Relaxed structures: P63/mmc Zr3Al3C5(0001) on P63/mmc InGaO3(0001)

2 cells of Zr3Al3C5(0001) on 2 of InGaO3(0001), with [11-20] along [2-1-10]; the film is strained by −0.7% and −0.7% in the plane and +0.5% along its normal. The learned potential PET-MAD placed the film on the substrate, for up to three pairs of terminations. DFT then relaxed up to 6 Å on each side of the interface, with the rest of the substrate held and the rest of the film rigid, and the same atoms of each slab alone.

The interface (6 Al, 10 C, 6 Ga, 6 In, 18 O and 6 Zr atoms), relaxed in r2SCAN+rVV10:
52
Lattice="-1.6608 2.8765 0 -4.9823 -2.8765 0 0 0 46.08" pbc="T T F"
O -3.718 -0.233 6.621
Ga -4.609 1.171 7.322
O -3.278 -1.892 9.104
O -1.703 0.935 9.186
In -0.042 -0.024 10.142
In -3.291 0.019 10.298
O -4.972 -0.952 11.228
O -1.672 -0.963 11.305
Ga -4.982 -0.959 13.222
Ga -1.661 -0.959 13.222
O -3.322 0 13.222
O 0 0 13.222
O -4.982 -0.959 15.177
O -1.661 -0.959 15.177
In -3.322 0 16.229
In 0 0 16.229
O -3.321 -1.918 17.281
O -1.661 0.959 17.281
Ga -3.321 -1.918 19.236
O -3.322 0 19.236
O 0 0 19.236
Ga -1.661 0.959 19.236
O -3.36 -1.938 21.211
O -1.621 0.983 21.162
In -3.277 0.027 22.242
In -0.038 -0.021 22.222
O -1.662 -0.959 23.243
O -4.964 -0.948 23.365
Ga -4.863 -0.892 25.163
O -6.547 0.053 25.644
Al -3.621 -0.176 27.241
Al -1.955 2.703 27.324
C -3.624 1.739 28.079
C -5.292 -1.141 28.223
Zr -5.292 0.776 29.578
Zr -1.968 0.778 29.58
C -3.619 -0.176 30.924
C -1.973 2.692 30.919
Zr -5.288 -1.139 32.278
Zr -3.627 1.738 32.276
C -5.29 0.777 33.687
C -1.968 0.777 33.687
Zr -3.628 -0.18 34.947
Zr -1.967 2.696 34.947
C -5.289 -1.138 36.376
C -3.628 1.738 36.376
Al -5.29 0.78 37.262
Al -1.968 0.78 37.262
C -3.633 -2.095 39.228
C -1.972 0.781 39.228
Al -5.294 -1.136 39.441
Al -1.972 -1.136 39.441

The strained slab of P63/mmc Zr3Al3C5(0001) alone (6 Al, 10 C and 6 Zr atoms), relaxed in r2SCAN+rVV10:
22
Lattice="-1.6608 2.8765 0 -4.9823 -2.8765 0 0 0 25.6" pbc="T T F"
Al -3.623 -0.179 6.781
Al -1.962 2.697 6.781
C -5.284 -1.138 7.322
C -3.623 1.738 7.321
Zr -5.283 0.78 9.033
Zr -1.961 0.78 9.033
C -3.621 -0.178 10.255
C -1.96 2.698 10.255
Zr -5.282 -1.137 11.656
Zr -3.622 1.739 11.656
C -5.284 0.779 13.049
C -1.962 0.779 13.049
Zr -3.622 -0.178 14.309
Zr -1.961 2.698 14.309
C -5.283 -1.136 15.738
C -3.622 1.741 15.738
Al -5.284 0.783 16.624
Al -1.962 0.783 16.624
C -3.627 -2.093 18.59
C -1.966 0.784 18.59
Al -5.288 -1.134 18.803
Al -1.966 -1.134 18.803

The interface (6 Al, 10 C, 6 Ga, 6 In, 18 O and 6 Zr atoms), relaxed in r2SCAN+rVV10:
52
Lattice="-1.6608 2.8765 0 -4.9823 -2.8765 0 0 0 46.08" pbc="T T F"
O -3.718 -0.233 6.654
Ga -4.609 1.171 7.355
O -3.278 -1.892 9.136
O -1.703 0.935 9.219
In -0.042 -0.024 10.174
In -3.291 0.019 10.331
O -4.972 -0.952 11.261
O -1.672 -0.963 11.338
Ga -4.982 -0.959 13.255
Ga -1.661 -0.959 13.255
O -3.322 0 13.255
O 0 0 13.255
O -4.982 -0.959 15.21
O -1.661 -0.959 15.21
In -3.322 0 16.262
In 0 0 16.262
O -3.321 -1.918 17.313
O -1.661 0.959 17.313
Ga -3.321 -1.918 19.269
O -3.322 0 19.269
O 0 0 19.269
Ga -1.661 0.959 19.269
O -1.625 0.979 21.189
O -3.359 -1.94 21.252
In -0.033 -0.019 22.222
In -3.286 0.02 22.309
O -1.651 -0.953 23.242
O -4.971 -0.952 23.458
Ga -5.441 -1.224 25.188
O -1.921 2.726 25.461
Al -2.011 2.674 27.279
Al -3.581 -0.151 27.507
C -5.265 -1.123 27.563
C -3.628 1.74 27.737
Al -5.279 -1.131 29.57
Al -3.601 1.755 29.657
C -3.62 -0.173 30.509
C -1.938 2.716 30.481
Zr -5.272 0.791 31.917
Zr -1.946 0.793 31.93
C -5.271 -1.126 33.238
C -3.61 1.751 33.238
Zr -3.609 -0.169 34.629
Zr -1.948 2.708 34.629
C -5.27 0.79 36.031
C -1.948 0.79 36.031
Zr -5.271 -1.127 37.25
Zr -3.61 1.75 37.25
C -3.604 -0.167 39.031
C -1.943 2.71 39.031
Al -5.266 0.792 39.479
Al -1.944 0.792 39.479

The strained slab of P63/mmc Zr3Al3C5(0001) alone (6 Al, 10 C and 6 Zr atoms), relaxed in r2SCAN+rVV10:
22
Lattice="-1.6608 2.8765 0 -4.9823 -2.8765 0 0 0 25.6" pbc="T T F"
Al -3.631 -0.18 6.785
Al -1.97 2.697 6.785
C -5.293 -1.139 6.992
C -3.632 1.737 6.992
Al -5.293 -1.14 8.96
Al -3.632 1.736 8.96
C -3.632 -0.182 9.845
C -1.971 2.695 9.844
Zr -5.292 0.777 11.269
Zr -1.971 0.777 11.269
C -5.293 -1.141 12.586
C -3.632 1.735 12.586
Zr -3.631 -0.184 13.977
Zr -1.97 2.693 13.977
C -5.292 0.775 15.379
C -1.971 0.775 15.379
Zr -5.293 -1.142 16.599
Zr -3.632 1.734 16.599
C -3.626 -0.182 18.379
C -1.965 2.695 18.379
Al -5.288 0.777 18.827
Al -1.967 0.777 18.827
